Relaxed structures: Ba on ZnS(001)

The contact is strained to fit the semiconductor's face, in one or more orientations, and the learned potential PET-MAD chose the terminations. DFT then relaxed each cell, with the semiconductor's middle held.

A periodic cell with two interfaces (Ba10S30Zn24), relaxed in r2SCAN:
64
Lattice="3.8099 3.8099 0 -7.6198 3.8099 0 -3.4155 1.0883 35.9574" pbc="T T T"
S -3.81 1.905 0.673
S 0 1.905 0.673
S -3.81 5.715 0.673
Zn -1.905 1.905 2.021
Zn -5.715 5.715 2.021
Zn -1.905 5.715 2.021
S -5.715 3.81 3.368
S -1.905 3.81 3.368
S 1.905 3.81 3.368
Zn -7.62 3.81 4.715
Zn -3.81 3.81 4.715
Zn 0 3.81 4.715
S -3.812 1.906 6.07
S 0.005 1.902 6.073
S -3.813 5.716 6.075
Zn -1.903 1.902 7.403
Zn -5.713 5.709 7.423
Zn -1.908 5.722 7.411
S -5.698 3.804 8.785
S -1.894 3.809 8.755
S 1.879 3.815 8.766
Zn -7.641 3.826 10.062
Zn -3.761 3.769 10.109
Zn -0.025 3.834 10.13
S -0.03 1.918 11.502
S -3.801 5.707 11.479
S -3.788 1.896 11.592
Ba -5.742 3.82 13.03
Ba 1.949 3.771 13.234
Ba -1.91 3.819 13.553
S -0.049 1.95 15.256
S -3.789 5.721 15.269
Ba -5.604 3.726 16.68
Ba 1.588 4.137 17.018
S -3.889 2.034 18.94
Ba -2.868 4.812 19.197
Ba -2.894 1.416 21.984
Ba -6.057 4.048 22.102
S -3.039 4.782 22.091
S -7.774 6.337 23.002
S -5.158 3.23 24.978
Ba -2.257 4.112 25.135
Ba -6.735 5.715 25.85
S -9.694 4.891 26.176
Zn -5.892 2.957 27.324
Zn -4.404 7.237 27.814
Zn -1.722 1.917 28.371
S -1.516 4.573 28.4
S -5.253 5.084 28.579
Zn -7.33 4.917 29.804
Zn -3.344 4.88 29.881
Zn 0.329 4.883 29.889
S -3.415 2.993 31.243
S -7.225 6.803 31.243
S -3.415 6.803 31.243
Zn -5.32 2.993 32.59
Zn -1.51 2.993 32.59
Zn -5.32 6.803 32.59
S -9.13 4.898 33.937
S -5.32 4.898 33.937
S -1.511 4.898 33.937
Zn -7.225 4.898 35.284
Zn -3.415 4.898 35.284
Zn 0.394 4.898 35.284
